Relaxed point defects in InSiS3 (P-31m)

Each is one defect in a periodic cell, named by the atoms that it adds and removes. Nearby atoms may have rearranged, and its site needn't be the most stable one. Unless it was free, the lattice is the bulk crystal's, which may come from another functional.

One S vacancy (In12S35Si12), relaxed in r2SCAN:
59
Lattice="-9.3503 -5.3984 0 9.3503 -5.3984 0 -18.7006 0 13.6583" pbc="T T T"
In -2.989 -9.032 0.083
In 0.036 -7.205 0.096
In 0.036 -3.592 0.096
In -2.989 -1.765 0.083
Si -3.123 -5.398 1.138
Si 3.184 -5.398 1.16
Si -9.021 -5.398 1.432
S -0.973 -9.014 1.716
S -4.211 -7.159 1.678
S 2.158 -7.209 1.692
S -1.071 -5.398 1.743
S 5.23 -5.398 1.745
S -4.211 -3.638 1.678
S 2.158 -3.587 1.692
S -0.973 -1.782 1.716
S -5.139 -9.007 5.179
S -8.254 -7.188 5.175
S -2.025 -7.187 5.174
S -11.354 -5.398 5.175
S -5.124 -5.398 5.178
S 1.114 -5.398 5.176
S -8.254 -3.608 5.175
S -2.025 -3.609 5.174
S -5.139 -1.789 5.179
Si -15.521 -5.398 5.731
Si -9.287 -5.398 5.725
Si -3.056 -5.398 5.728
In -9.289 -8.995 6.853
In -12.402 -7.198 6.854
In -6.173 -7.199 6.858
In -12.402 -3.599 6.854
In -6.173 -3.598 6.858
In -9.289 -1.801 6.853
Si -15.521 -5.398 7.985
Si -9.288 -5.398 7.981
Si -3.054 -5.398 7.982
S -13.437 -9.008 8.535
S -16.555 -7.187 8.538
S -10.32 -7.188 8.534
S -19.688 -5.398 8.532
S -13.453 -5.398 8.534
S -7.223 -5.398 8.536
S -16.555 -3.61 8.538
S -10.32 -3.609 8.534
S -13.437 -1.789 8.535
S -20.715 -7.191 12.019
S -14.41 -7.128 11.963
S -23.809 -5.398 11.955
S -17.593 -5.398 12.042
S -14.41 -3.669 11.963
S -20.715 -3.606 12.019
S -17.588 -9.02 12.094
S -11.236 -5.398 12.09
S -17.588 -1.777 12.094
Si -21.742 -5.398 12.538
Si -15.522 -5.398 12.561
Si -9.219 -5.398 12.817
In -15.443 -8.887 13.523
In -15.443 -1.91 13.523
